Relaxed point defects in Ag5GeO4 (P21/c)

Each is one defect in a periodic cell, named by the atoms that it adds and removes. Nearby atoms may have rearranged, and its site needn't be the most stable one. Unless it was free, the lattice is the bulk crystal's, which may come from another functional.

One interstitial O atom (Ag40Ge8O33, charge +1, atomic moments summing to 1 μB), loosely relaxed in r2SCAN:
81
Lattice="-6.1898 0 9.1359 6.6758 0 9.1607 -6.4328 9.8925 -0.0124" pbc="T T T"
Ag -4.711 6.377 1.128
O -1.656 3.613 1.26
O 0.101 0.684 1.993
Ge -3.15 3.832 2.255
Ge -6.443 8.84 2.398
O -3.184 5.604 2.52
O -4.977 8.434 3.316
Ag 1.523 1.405 3.505
Ag -2.172 0.924 3.788
O -3.035 2.98 3.807
Ag -1.403 6.11 3.879
Ag -5.009 6.26 4.056
Ag -1.202 3.709 5.157
Ag -4.83 3.795 5.235
O -3.17 7.009 5.383
Ag -3.953 9.046 5.452
Ag -7.766 8.467 5.698
O 1.768 1.294 5.827
O -4.703 1.422 5.852
O -1.195 1.531 5.889
Ag -6.447 5.923 6.381
Ag 0.008 5.89 6.38
O -3.018 4.314 6.577
Ge 0.267 1.057 6.779
Ge -3.098 6.074 6.887
O -6.248 9.205 7.115
Ag -2.865 0.849 7.307
Ag 3.548 1.04 7.323
O -4.606 6.305 7.842
O -1.669 6.535 7.837
O -8.133 6.441 7.855
O -6.121 1.998 8.347
O 0.433 1.979 8.31
Ag -2.01 3.533 8.307
Ag -5.305 4.074 8.277
Ag 1.071 4.133 8.369
Ag -4.463 8.643 8.431
Ag -10.875 8.646 8.451
Ag -1.615 8.682 8.512
Ag -8.087 8.599 8.625
Ag 2.055 1.284 9.59
Ag -4.227 1.213 9.665
Ag 5.16 1.284 9.653
Ag -1.455 1.164 9.807
O -6.242 7.772 9.922
Ag -7.174 5.781 10.036
Ag -0.912 5.869 10
Ag -4.166 6.14 10.015
O 0.14 7.861 10.059
O -1.372 3.547 10.43
O -4.312 3.378 10.453
O 2.05 3.436 10.502
O 3.6 0.86 10.918
Ag -3.008 8.474 10.873
Ag -9.5 8.928 10.954
O 0.354 0.573 11.099
Ge -2.864 3.78 11.407
Ge -6.154 8.71 11.427
O -2.971 5.539 11.755
Ag -6.013 3.919 11.929
Ag 0.424 4.124 11.921
O -4.736 8.241 12.376
O -7.656 8.483 12.391
O -1.256 8.621 12.523
Ag 1.329 1.45 12.832
Ag -1.782 0.812 12.895
O -2.759 2.825 12.899
Ag -1.144 6.214 13.046
Ag -4.793 6.114 13.178
Ag -0.956 3.743 14.266
Ag -4.624 3.689 14.432
Ag -3.919 9.075 14.441
Ag -7.061 8.483 14.54
O -2.968 7.038 14.574
O -0.961 1.581 15.046
O -2.793 4.319 15.646
Ge 0.486 1.12 15.953
Ge -2.912 6.063 16.065
O -6.007 9.255 16.273
O -4.407 6.28 17.029
Ag -1.876 3.658 17.464

One interstitial O atom (Ag40Ge8O33, charge -1, atomic moments summing to 0.9 μB), relaxed in r2SCAN:
81
Lattice="-6.1898 0 9.1359 6.6758 0 9.1607 -6.4328 9.8925 -0.0124" pbc="T T T"
Ag -4.192 6.296 0.831
O -1.643 3.445 1.349
O 0.086 0.648 2.009
Ge -3.125 3.772 2.296
Ge -6.426 8.789 2.327
O -3.216 5.536 2.579
O -4.974 8.351 3.254
Ag 1.552 1.425 3.464
Ag -2.267 0.797 3.696
O -3.029 2.873 3.82
Ag -5.001 6.178 3.936
Ag -1.485 6.172 4.082
Ag -1.23 3.653 5.136
Ag -4.847 3.79 5.24
O -3.164 6.958 5.437
Ag -4.062 9.042 5.378
Ag -7.832 8.498 5.605
O -1.227 1.444 5.805
O 1.764 1.436 5.822
O -4.782 1.523 5.875
Ag -6.366 5.982 6.261
Ag 0.025 5.754 6.476
Ge 0.254 1.06 6.708
O -3.083 4.262 6.679
O -6.156 9.18 6.889
Ge -3.105 6.023 6.953
Ag -2.928 0.965 7.266
Ag 3.492 0.966 7.404
O -8.066 6.54 7.704
O -4.632 6.33 7.846
O -1.656 6.463 7.879
Ag -1.51 3.479 8.029
O 0.261 1.961 8.254
Ag -5.35 4.156 8.288
O -6.138 2.099 8.382
Ag 1.377 3.977 8.395
Ag -4.443 8.717 8.41
Ag -10.912 8.744 8.485
Ag -8.138 8.758 8.506
Ag -1.649 8.643 8.569
Ag -4.256 1.311 9.651
Ag -7.305 6.065 9.697
O -6.281 8.207 9.694
Ag 2.093 1.162 9.778
Ag -1.445 1.211 9.866
Ag 4.914 1.154 9.864
Ag -0.575 5.783 10
Ag -4.138 6.334 10.031
O 0.191 7.846 9.975
O -4.275 3.469 10.401
O -1.314 3.647 10.399
O 2.092 3.323 10.536
Ag -3.062 8.864 10.897
Ag -9.495 9.009 10.928
O 0.352 0.52 11.208
Ge -2.827 3.891 11.336
O -6.291 6.482 11.522
Ge -6.201 8.54 11.464
O -2.916 5.629 11.721
Ag -6.002 3.93 11.915
Ag 0.42 3.91 11.989
O -4.681 8.395 12.421
O -1.266 8.539 12.411
O -7.735 8.634 12.44
Ag -1.752 0.937 12.813
O -2.764 2.916 12.836
Ag 1.288 1.245 12.947
Ag -1.091 6.164 12.985
Ag -4.756 6.211 13.227
Ag -0.987 3.758 14.316
Ag -4.626 3.727 14.398
O -2.951 6.984 14.509
Ag -4.043 9.01 14.583
Ag -7.337 8.563 14.68
O -1.039 1.608 15.116
O -2.797 4.292 15.768
Ge 0.427 1.202 16.025
Ge -2.877 6.059 16.015
O -5.993 9.317 16.26
O -4.329 6.39 17.007
Ag -1.715 3.625 17.535

Ag in place of one Ge atom (Ag41Ge7O32, charge +1), loosely relaxed in r2SCAN:
80
Lattice="-6.1898 0 9.1359 6.6758 0 9.1607 -6.4328 9.8925 -0.0124" pbc="T T T"
Ag -4.139 6.425 0.889
O -1.669 3.452 1.295
O 0.036 0.643 2.106
Ge -3.118 3.763 2.315
Ge -6.439 8.769 2.323
O -3.149 5.528 2.613
O -4.95 8.273 3.14
Ag -2.146 0.789 3.718
O -2.997 2.844 3.825
Ag -1.29 6.032 3.837
Ag -4.831 6.258 4.152
Ag -1.201 3.621 5.103
O -3.11 7.264 5.152
Ag -4.105 9.151 5.289
Ag -4.702 3.845 5.402
Ag -7.605 8.515 5.586
Ag -1.348 8.136 5.669
O -1.202 1.444 5.848
O 1.74 1.325 5.872
O -4.723 1.51 5.879
Ag -6.398 5.988 6.337
Ag 0.143 5.593 6.399
O -2.956 4.384 6.702
Ge 0.239 1.084 6.819
O -6.287 9.24 7.234
Ag -2.885 0.904 7.3
O -1.369 6.909 7.311
Ag 3.525 0.849 7.384
Ag -3.239 6.23 7.595
O -8.081 6.54 7.793
Ag -1.549 3.54 8.014
O -5.118 5.86 8.126
Ag -5.585 3.782 8.247
O 0.268 2.088 8.301
O -6.169 1.701 8.354
Ag -10.961 8.705 8.4
Ag 1.326 4.088 8.492
Ag -4.521 8.602 8.478
Ag -1.707 8.584 8.695
Ag -8.148 8.668 8.664
Ag -4.254 1.27 9.627
Ag 2.137 1.195 9.715
Ag 4.924 1.127 9.88
Ag -1.46 1.251 9.855
Ag -7.303 5.751 9.906
O 0.13 7.891 9.923
Ag -0.563 5.838 10.011
O -6.446 7.827 10.169
Ag -4.47 6.331 10.265
O -4.225 3.459 10.377
O -1.239 3.729 10.371
O 2.074 3.329 10.605
Ag -3.087 8.883 10.986
Ag -9.476 9.095 11.011
O 0.402 0.643 11.153
Ge -2.774 3.939 11.281
O -2.848 5.69 11.635
Ge -6.18 8.815 11.62
Ag -5.935 3.972 11.843
Ag 0.501 4.08 12.065
O -4.707 8.287 12.447
Ag -4.559 1.464 12.508
O -1.239 8.463 12.454
Ag -1.762 1.051 12.843
O -2.738 2.99 12.806
O -7.577 8.814 12.758
Ag 1.505 1.458 12.853
Ag -1.083 6.14 13.08
Ag -4.699 6.114 13.187
Ag -4.542 3.634 14.351
Ag -0.878 3.711 14.382
O -2.918 6.977 14.515
Ag -3.818 9.058 14.503
O -1.045 1.534 15.08
O -2.747 4.293 15.707
O -5.917 9.11 15.832
Ge 0.444 1.01 15.872
Ge -2.841 6.058 16.028
O -4.313 6.313 17.025
Ag -1.884 3.53 17.51

Ag in place of one Ge atom (Ag41Ge7O32, charge -1, atomic moments summing to 1.9 μB), loosely relaxed in r2SCAN:
80
Lattice="-6.1898 0 9.1359 6.6758 0 9.1607 -6.4328 9.8925 -0.0124" pbc="T T T"
Ag -4.403 6.428 0.957
O -1.554 3.606 1.255
O -0.005 0.674 2.053
Ge -3.055 3.846 2.201
Ge -6.448 8.801 2.323
O -3.153 5.597 2.55
O -4.987 8.362 3.219
Ag 1.494 1.475 3.483
Ag -2.126 0.821 3.723
O -2.98 2.898 3.713
Ag -1.367 6.228 3.91
Ag -4.908 6.209 4.037
Ag -1.282 3.734 5.141
Ag -4.816 3.731 5.24
O -3.091 7.263 5.257
Ag -4.124 9.147 5.321
Ag -7.717 8.507 5.622
O -4.735 1.403 5.761
O 1.747 1.413 5.837
O -1.197 1.562 5.827
Ag -1.377 8.395 5.854
Ag -6.35 5.956 6.344
Ag -0.038 5.85 6.428
Ag -3.155 5.596 6.472
Ge 0.247 1.142 6.772
O -6.26 9.282 7.089
O -3.408 3.625 7.152
Ag -2.912 1.089 7.332
Ag 3.56 0.774 7.352
O -8.068 6.544 7.796
O -4.859 6.249 8.049
O -1.594 6.179 8.016
Ag -1.434 3.673 8.097
O -6.124 2.024 8.289
O 0.334 2.096 8.275
Ag -5.256 4.089 8.301
Ag 1.363 4.13 8.377
Ag -4.517 8.542 8.419
Ag -10.88 8.764 8.413
Ag -1.745 8.366 8.623
Ag -8.109 8.743 8.571
Ag 2.135 1.173 9.635
Ag -4.308 1.282 9.685
Ag 4.933 1.071 9.769
Ag -1.507 1.291 9.827
Ag -7.015 5.787 9.873
Ag -3.787 6.232 9.889
O -6.352 7.908 9.927
O 0.205 7.88 9.956
Ag -0.622 5.803 10.052
O -4.296 3.402 10.543
O 2.165 3.362 10.467
O -1.309 3.6 10.532
Ag -3.1 8.919 10.946
Ag -9.48 9.034 10.937
O 0.352 0.675 11.087
Ge -2.83 3.85 11.44
Ge -6.215 8.812 11.441
O -2.922 5.611 11.772
Ag -6.002 4.073 11.945
Ag 0.489 4.011 11.969
O -4.773 8.344 12.373
O -1.265 8.49 12.421
O -7.695 8.628 12.415
Ag 1.645 1.411 12.68
Ag -1.824 0.869 12.927
O -2.773 2.894 12.943
Ag -1.056 6.183 13.039
Ag -4.773 6.223 13.21
Ag -0.968 3.771 14.313
Ag -4.63 3.77 14.42
O -2.918 7.038 14.533
Ag -3.886 9.068 14.527
O -1.011 1.607 15.069
O -2.819 4.347 15.748
Ge 0.472 1.124 15.909
Ge -2.851 6.111 16.057
O -5.96 9.248 16.127
O -4.345 6.406 16.999
Ag -1.497 3.494 17.309

Ag in place of one Ge atom (Ag41Ge7O32, charge -3), loosely relaxed in r2SCAN:
80
Lattice="-6.1898 0 9.1359 6.6758 0 9.1607 -6.4328 9.8925 -0.0124" pbc="T T T"
Ag -4.636 6.438 1.084
O -1.539 3.562 1.22
O -0.034 0.734 2.082
Ge -3.052 3.878 2.122
Ge -6.442 8.861 2.336
O -3.093 5.632 2.44
O -4.992 8.462 3.261
Ag 1.416 1.473 3.598
O -3.025 2.928 3.633
Ag -2.139 0.851 3.715
Ag -1.393 6.211 3.916
Ag -4.89 6.245 4.033
O -3.139 7.335 5.141
Ag -4.796 3.748 5.222
Ag -1.309 3.722 5.208
Ag -4.121 9.191 5.382
Ag -7.616 8.483 5.582
O -4.716 1.314 5.708
O -1.148 1.476 5.773
Ag -1.413 8.407 5.834
O 1.757 1.44 5.907
Ag -3.127 5.621 6.407
Ag -6.302 5.929 6.366
Ag -0.073 5.913 6.411
Ge 0.24 1.13 6.813
O -3.105 3.452 6.773
O -6.233 9.262 7.117
Ag -2.895 1.098 7.326
Ag 3.581 0.843 7.367
O -8.066 6.514 7.801
O -4.823 6.213 8.038
O -1.553 6.376 7.978
O -6.05 1.976 8.264
O 0.304 2.067 8.315
Ag -5.183 4.034 8.263
Ag 1.086 4.157 8.332
Ag -4.468 8.523 8.431
Ag -10.85 8.738 8.402
Ag -2.038 3.691 8.537
Ag -8.107 8.693 8.546
Ag -1.702 8.49 8.624
Ag 2.125 1.194 9.629
Ag -4.289 1.254 9.703
Ag 4.914 1.143 9.793
Ag -1.493 1.208 9.806
Ag -6.896 5.763 9.838
Ag -3.737 6.177 9.859
O -6.338 7.92 9.935
Ag -0.767 5.839 9.971
O 0.267 7.96 9.968
O 2.158 3.443 10.373
O -1.359 3.486 10.624
O -4.328 3.337 10.657
Ag -3.094 8.925 10.931
Ag -9.466 8.984 10.934
O 0.348 0.677 11.102
Ge -6.194 8.812 11.449
Ge -2.866 3.807 11.545
O -2.92 5.576 11.803
Ag 0.525 4.112 11.894
Ag -6.058 4.048 12.003
O -4.749 8.352 12.379
O -1.259 8.483 12.415
O -7.675 8.628 12.416
Ag 1.68 1.487 12.618
Ag -1.852 0.845 12.937
O -2.77 2.875 13.048
Ag -1.037 6.188 13.029
Ag -4.787 6.222 13.202
Ag -0.912 3.767 14.274
Ag -4.662 3.794 14.475
O -2.915 7.012 14.551
Ag -3.8 9.044 14.558
O -0.964 1.611 15.055
O -2.78 4.32 15.718
Ge 0.508 1.082 15.887
Ge -2.855 6.069 16.072
O -5.97 9.215 16.141
O -4.346 6.331 17.015
Ag -1.389 3.513 17.244

Ag in place of one Ge atom (Ag41Ge7O32, charge -2, atomic moments summing to 0.9 μB), relaxed in r2SCAN:
80
Lattice="-6.1898 0 9.1359 6.6758 0 9.1607 -6.4328 9.8925 -0.0124" pbc="T T T"
Ag -4.567 6.424 1.049
O -1.545 3.585 1.235
O -0.001 0.702 2.055
Ge -3.056 3.874 2.147
Ge -6.434 8.832 2.33
O -3.112 5.623 2.502
O -4.979 8.42 3.246
Ag 1.406 1.48 3.585
Ag -2.098 0.847 3.723
O -3.02 2.912 3.653
Ag -1.376 6.221 3.905
Ag -4.901 6.242 4.037
Ag -4.821 3.726 5.221
Ag -1.302 3.724 5.193
O -3.165 7.35 5.235
Ag -4.149 9.217 5.368
Ag -7.625 8.483 5.589
O -4.707 1.344 5.736
O -1.173 1.504 5.81
Ag -1.399 8.435 5.824
O 1.738 1.457 5.898
Ag -6.349 5.915 6.343
Ag -3.12 5.656 6.387
Ag -0.066 5.92 6.4
Ge 0.233 1.142 6.823
O -3.094 3.596 6.773
O -6.236 9.272 7.114
Ag -2.893 1.088 7.332
Ag 3.575 0.842 7.367
O -8.073 6.502 7.816
O -4.802 6.204 7.962
O -1.573 6.338 7.965
O -6.07 1.993 8.27
O 0.313 2.07 8.331
Ag -5.207 4.04 8.255
Ag 1.109 4.144 8.318
Ag -4.48 8.546 8.442
Ag -10.853 8.732 8.4
Ag -2.013 3.672 8.538
Ag -8.097 8.684 8.548
Ag -1.704 8.479 8.619
Ag 2.123 1.203 9.641
Ag -4.29 1.253 9.696
Ag 4.922 1.133 9.798
Ag -1.488 1.202 9.818
Ag -3.681 6.165 9.775
Ag -6.921 5.768 9.864
O -6.315 7.899 9.94
Ag -0.726 5.839 9.995
O 0.25 7.913 9.969
O 2.155 3.447 10.396
O -4.329 3.346 10.631
O -1.353 3.527 10.61
Ag -3.094 8.932 10.94
Ag -9.465 8.976 10.921
O 0.328 0.668 11.133
Ge -2.874 3.824 11.525
Ge -6.196 8.799 11.457
O -2.936 5.598 11.764
Ag 0.518 4.086 11.918
Ag -6.043 4.046 11.997
O -4.749 8.355 12.39
O -1.251 8.484 12.418
O -7.685 8.591 12.414
Ag 1.742 1.454 12.599
Ag -1.86 0.838 12.927
O -2.773 2.882 13.023
Ag -1.063 6.178 13.03
Ag -4.771 6.224 13.201
Ag -0.939 3.753 14.276
Ag -4.659 3.798 14.468
O -2.913 7.018 14.561
Ag -3.807 9.057 14.553
O -0.97 1.592 15.049
O -2.791 4.317 15.724
Ge 0.505 1.092 15.894
Ge -2.858 6.067 16.076
O -5.963 9.222 16.147
O -4.357 6.322 17.017
Ag -1.418 3.506 17.26

Ag in place of one Ge atom (Ag41Ge7O32, charge +2, atomic moments summing to 1 μB), loosely relaxed in r2SCAN:
80
Lattice="-6.1898 0 9.1359 6.6758 0 9.1607 -6.4328 9.8925 -0.0124" pbc="T T T"
Ag -4.053 6.325 0.786
O -1.598 3.594 1.264
O 0.04 0.67 2.033
Ge -3.079 3.8 2.268
Ge -6.452 8.804 2.322
O -3.172 5.57 2.59
O -4.994 8.351 3.229
Ag -2.196 0.822 3.696
O -2.941 2.896 3.789
Ag -1.338 6.233 3.903
Ag -4.891 6.24 4.02
Ag -1.199 3.722 5.078
Ag -4.739 3.81 5.275
O -3.011 7.295 5.303
Ag -4.101 9.127 5.339
Ag -7.791 8.566 5.629
O 1.76 1.363 5.802
O -4.746 1.579 5.798
O -1.205 1.575 5.829
Ag -1.28 8.409 5.862
Ag -6.324 6.053 6.315
Ag -0.009 5.79 6.448
Ag -3.163 5.699 6.506
Ge 0.262 1.126 6.747
O -6.275 9.278 7.097
Ag -2.931 0.872 7.236
Ag 3.565 0.801 7.36
O -3.443 3.929 7.392
O -8.039 6.569 7.735
Ag -1.559 3.318 7.963
O -1.632 6.17 7.962
O -4.972 6.228 8.12
O 0.312 2.134 8.23
O -6.099 2.059 8.345
Ag -5.439 4.12 8.295
Ag 1.388 4.104 8.402
Ag -4.568 8.513 8.43
Ag -10.946 8.727 8.491
Ag -1.779 8.345 8.588
Ag -8.118 8.707 8.613
Ag -4.251 1.309 9.642
Ag 2.157 1.147 9.651
Ag 4.981 1.048 9.767
Ag -1.473 1.258 9.895
Ag -7.168 5.802 9.933
Ag -3.91 6.169 9.912
Ag -0.612 5.837 9.99
O -6.395 7.862 9.956
O 0.15 7.876 9.952
O -1.261 3.708 10.414
O 2.151 3.291 10.534
O -4.239 3.434 10.479
Ag -3.091 8.852 10.935
Ag -9.497 9.019 10.977
O 0.418 0.639 11.082
Ge -2.766 3.876 11.381
Ge -6.205 8.778 11.462
O -2.911 5.633 11.73
Ag -5.949 4.072 11.88
Ag 0.494 4.024 11.965
O -4.757 8.277 12.357
O -1.276 8.548 12.435
Ag -4.631 1.504 12.546
O -7.671 8.653 12.472
Ag -1.783 0.89 12.925
Ag 1.371 1.373 12.859
O -2.697 2.9 12.875
Ag -1.07 6.219 13.016
Ag -4.75 6.174 13.219
Ag -0.924 3.802 14.315
Ag -4.571 3.727 14.412
O -2.92 7.028 14.483
Ag -4.007 9.039 14.469
O -1.021 1.649 15.108
O -2.751 4.341 15.698
Ge 0.475 1.204 15.942
Ge -2.822 6.11 16
O -5.869 9.316 16.07
O -4.289 6.379 17.006
Ag -1.776 3.554 17.46

Ag in place of one O atom (Ag41Ge8O31, charge +1), loosely relaxed in r2SCAN:
80
Lattice="-6.1898 0 9.1359 6.6758 0 9.1607 -6.4328 9.8925 -0.0124" pbc="T T T"
Ag -4.291 6.338 0.903
O -1.671 3.581 1.322
O 0.031 0.614 1.984
Ge -3.164 3.802 2.285
Ge -6.426 8.747 2.314
O -3.232 5.557 2.663
O -4.956 8.333 3.221
Ag 1.298 1.428 3.597
Ag -1.983 0.86 3.838
O -3.112 2.825 3.771
Ag -5.054 6.195 4.045
Ag -1.423 6.158 3.977
Ag -4.866 3.682 5.2
Ag -1.284 3.734 5.17
Ag -4.15 9.099 5.375
O -3.321 7.045 5.511
Ag -7.177 8.387 5.46
Ag -1.337 8.405 5.656
O -4.687 1.25 5.797
O 1.696 1.397 5.87
O -1.257 1.567 5.934
Ag -6.501 5.608 6.271
Ag -0.058 5.896 6.461
O -3.156 4.379 6.646
Ge 0.209 1.157 6.841
Ge -3.346 6.14 7.065
O -6.248 9.302 7.242
Ag 3.592 1.12 7.316
Ag -2.951 1.057 7.407
O -8.01 6.515 7.745
O -1.775 6.491 7.889
Ag -1.591 3.642 8.073
O -6.214 1.987 8.206
Ag -4.826 3.765 8.165
O 0.273 2.145 8.32
Ag 1.327 4.118 8.275
Ag -10.896 8.718 8.426
Ag -4.267 8.935 8.383
Ag -5.362 6.5 8.546
Ag -8.135 8.72 8.523
Ag -1.57 8.722 8.65
Ag -4.338 1.216 9.748
Ag 2.109 1.392 9.652
Ag -1.535 1.248 9.836
Ag 4.918 1.288 9.832
Ag -0.517 5.707 9.987
Ag -3.116 6.778 10.034
O -6.479 7.741 9.974
O 0.173 7.788 9.98
Ag -7.491 5.803 10.149
O -4.415 3.421 10.432
O -1.427 3.638 10.411
O 2.05 3.47 10.5
Ag -9.483 8.908 10.887
O 0.299 0.569 11.067
Ag -3.092 9.288 11.071
Ge -2.95 3.834 11.347
Ge -6.22 8.719 11.454
O -3.056 5.547 11.818
Ag 0.388 3.948 11.966
Ag -6.051 4.01 11.959
O -4.726 8.285 12.293
O -7.697 8.511 12.446
O -1.21 8.498 12.49
Ag 1.664 1.337 12.642
Ag -1.935 0.805 12.778
O -2.883 2.812 12.812
Ag -1.191 6.092 13.017
Ag -4.828 6.206 13.228
Ag -1.094 3.566 14.185
Ag -4.65 3.777 14.433
O -2.925 6.994 14.518
Ag -3.682 9.031 14.556
O -0.963 1.398 14.896
O -2.815 4.309 15.798
Ge 0.467 1.003 15.871
Ge -2.834 6.086 16.035
O -6.044 9.163 16.266
O -4.307 6.377 17.02
Ag -1.189 3.575 17.151

Ag in place of one O atom (Ag41Ge8O31, charge -1), relaxed in r2SCAN:
80
Lattice="-6.1898 0 9.1359 6.6758 0 9.1607 -6.4328 9.8925 -0.0124" pbc="T T T"
Ag -4.734 6.413 1.134
O -1.545 3.555 1.298
O 0.1 0.64 2.038
Ge -3.014 4.038 2.196
O -2.982 5.818 2.288
Ge -6.404 8.782 2.368
O -4.894 8.396 3.245
Ag 1.18 1.428 3.752
O -2.979 3.37 3.848
Ag -1.315 6.197 3.918
Ag -4.965 6.258 4.113
Ag -1.432 0.979 4.841
Ag -4.818 3.739 5.237
Ag -1.159 3.724 5.182
O -3.118 6.91 5.434
Ag -4.159 9.003 5.446
Ag -7.079 8.279 5.522
O -4.633 1.468 5.9
O 1.759 1.458 5.929
Ag 0.058 5.919 6.432
Ag -6.367 5.694 6.456
Ge 0.176 1.204 6.808
O -3.095 4.264 6.785
Ge -3.092 6.04 6.991
O -6.137 9.332 7.222
Ag 3.562 0.895 7.331
Ag -2.815 0.961 7.286
O -8.021 6.53 7.8
O -4.593 6.373 7.898
O -1.621 6.474 7.885
Ag -1.472 3.478 8.019
O -6.156 1.995 8.36
O 0.372 2.122 8.353
Ag -5.081 4.037 8.391
Ag 1.323 4.165 8.418
Ag -10.762 8.665 8.386
Ag -7.97 8.701 8.534
Ag -4.349 8.689 8.491
Ag -1.556 8.7 8.581
Ag -4.268 1.168 9.708
Ag 2.141 1.25 9.696
Ag -1.497 1.203 9.83
Ag 4.919 1.206 9.927
Ag -7.13 5.75 9.855
Ag -0.873 5.799 9.991
O -6.209 7.806 9.996
O 0.186 7.837 10.012
Ag -4.347 6.347 10.25
O -1.349 3.51 10.441
O -4.313 3.329 10.495
O 2.195 3.461 10.524
Ag -9.425 8.836 10.834
Ag -2.954 8.811 10.974
O 0.348 0.599 11.084
Ge -2.843 3.771 11.384
Ge -6.163 8.762 11.5
O -2.886 5.534 11.679
Ag -5.969 4.056 11.935
Ag 0.487 4.181 11.879
Ag 3.252 1.249 12.274
O -7.684 8.566 12.439
O -4.747 8.282 12.45
O -1.148 8.37 12.528
Ag -2.116 0.759 12.843
O -2.803 2.849 12.91
Ag 0.617 1.624 13.01
Ag -1.115 6.101 13.087
Ag -4.717 6.16 13.241
Ag -0.998 3.648 14.256
Ag -3.444 9.148 14.252
Ag -4.58 3.757 14.498
O -2.885 6.923 14.529
Ag -7.482 8.531 14.796
O -0.866 1.42 15.009
O -2.763 4.286 15.846
Ge 0.582 1.048 16.004
Ge -2.814 6.065 16.072
O -5.881 9.184 16.261
O -4.307 6.358 17.014
Ag -1.252 3.451 17.189

Ge in place of one Ag atom (Ag39Ge9O32, charge +1), loosely relaxed in r2SCAN:
80
Lattice="-6.1898 0 9.1359 6.6758 0 9.1607 -6.4328 9.8925 -0.0124" pbc="T T T"
Ag -4.619 6.245 0.994
O -1.622 3.332 1.286
O 0.384 0.704 1.765
Ge -3.102 3.708 2.237
Ge -6.279 8.83 2.248
O -3.093 5.481 2.515
O -4.845 8.439 3.196
O -7.792 8.758 3.187
Ag -2.329 0.807 3.704
Ag 0.553 1.694 3.8
O -3.025 2.844 3.783
Ag -4.949 6.251 3.924
Ag -1.382 6.233 3.982
Ag -1.177 3.71 5.065
Ag -4.78 3.818 5.197
O -3.133 7.011 5.423
Ag -4.041 9.045 5.4
Ag -7.75 8.494 5.556
O 1.795 1.336 5.833
O -1.077 1.507 5.781
O -4.69 1.492 5.852
Ag -6.354 5.958 6.234
Ag 0.071 5.836 6.399
O -3.009 4.295 6.572
Ge 0.313 1.046 6.801
Ge -3.089 6.038 6.927
O -6.155 9.173 7.044
Ag -2.816 0.757 7.126
Ag 3.555 0.888 7.393
O -4.602 6.31 7.85
O -7.976 6.355 7.755
O -1.618 6.468 7.831
Ag -1.552 3.444 7.977
O 0.267 1.99 8.314
Ag 1.301 3.997 8.286
Ag -10.726 8.607 8.349
Ag -5.42 4.272 8.368
Ag -7.954 8.61 8.441
Ag -4.388 8.629 8.429
O -5.57 2 8.529
Ag -1.587 8.601 8.613
Ag 2.068 1.161 9.731
Ag -1.694 1.163 9.801
Ag 4.857 1.111 9.9
Ge -4.4 1.475 9.883
Ag -0.834 5.799 9.949
O 0.283 7.84 9.943
O -6.236 7.903 10.013
Ag -7.714 6.153 10.074
Ag -4.581 6.349 10.276
O -1.428 3.51 10.352
O 2.102 3.335 10.481
O -4.392 3.228 10.556
Ag -9.367 8.689 10.775
Ag -3.059 8.814 10.91
O 0.226 0.72 11.141
Ge -2.846 3.772 11.388
Ge -6.205 8.868 11.515
O -2.985 5.533 11.579
Ag 0.432 4.077 11.833
Ag -6.112 4.29 11.766
O -4.741 8.411 12.414
O -7.694 8.625 12.496
Ag -2.039 0.827 12.88
O -2.771 2.862 12.901
Ag -1.12 6.157 12.934
Ag 1.102 1.464 12.979
Ag -4.73 6.199 13.197
Ag -0.9 3.699 14.207
Ag -4.522 3.729 14.377
O -2.853 6.922 14.485
Ag -4 8.955 14.541
Ag -7.355 8.581 14.812
O -0.858 1.843 15.537
O -2.695 4.228 15.672
Ge -2.784 5.984 16.006
Ge 0.644 1.169 16.138
O -5.92 9.305 16.366
O -4.294 6.192 16.952
Ag -1.689 3.567 17.486

Ge in place of one Ag atom (Ag39Ge9O32, charge +3), relaxed in r2SCAN:
80
Lattice="-6.1898 0 9.1359 6.6758 0 9.1607 -6.4328 9.8925 -0.0124" pbc="T T T"
Ag -4.529 6.316 0.976
O -1.61 3.372 1.252
O 0.426 0.638 1.661
Ge -3.088 3.776 2.212
Ge -6.299 8.785 2.214
O -3.056 5.551 2.451
O -4.883 8.425 3.196
O -7.794 8.791 3.179
Ag -2.141 0.913 3.71
Ag 0.818 1.601 3.711
O -3.027 2.9 3.762
Ag -4.987 6.227 3.931
Ag -1.396 6.166 3.965
Ag -1.167 3.648 5.09
Ag -4.803 3.79 5.226
O -3.18 6.961 5.434
Ag -7.276 8.502 5.369
Ag -4.124 8.987 5.442
O 1.668 1.294 5.807
O -4.629 1.286 5.857
O -1.289 1.483 5.979
Ag -6.381 5.929 6.259
Ag 0.036 5.827 6.445
O -3.047 4.247 6.628
Ge 0.223 1.091 6.844
Ge -3.14 6.002 6.951
O -6.282 9.232 7.198
Ag 3.526 0.879 7.354
Ag -2.922 1.116 7.484
O -8.029 6.592 7.712
O -4.653 6.287 7.873
O -1.674 6.452 7.86
Ag -1.467 3.581 8.026
O 0.323 2.087 8.317
O -5.761 1.981 8.377
Ag 1.364 4.126 8.36
Ag -5.417 4.239 8.37
Ag -10.85 8.706 8.43
Ag -4.448 8.618 8.469
Ag -8.038 8.682 8.546
Ag -1.671 8.59 8.664
Ge -4.536 1.316 9.584
Ag 2.065 1.184 9.692
Ag -1.49 1.192 9.848
Ag 4.828 1.136 9.873
Ag -7.485 5.926 9.902
O 0.255 7.771 9.936
Ag -0.845 5.757 9.968
O -6.274 7.851 10.072
Ag -4.596 6.354 10.334
O -4.254 2.931 10.403
O -1.355 3.434 10.41
O 2.112 3.37 10.479
Ag -9.394 8.9 10.904
Ag -3.125 8.908 10.98
O 0.256 0.668 11.16
Ge -2.84 3.638 11.357
O -3.062 5.391 11.514
Ge -6.216 8.826 11.574
Ag -6.042 4.189 11.792
Ag 0.437 4.048 11.878
O -4.762 8.424 12.507
O -7.727 8.596 12.518
Ag 1.578 1.471 12.74
O -2.84 2.802 12.912
Ag -1.202 6.134 12.924
Ag -1.982 0.806 13.007
Ag -4.772 6.224 13.222
Ag -0.936 3.721 14.217
Ag -4.544 3.754 14.387
O -2.869 7.033 14.421
Ag -3.674 9.066 14.599
Ag -7.449 8.44 14.87
O -0.92 1.71 15.264
O -2.724 4.364 15.681
Ge 0.55 1.077 15.97
Ge -2.809 6.135 15.963
O -6.018 9.253 16.375
O -4.284 6.433 16.933
Ag -1.754 3.614 17.455
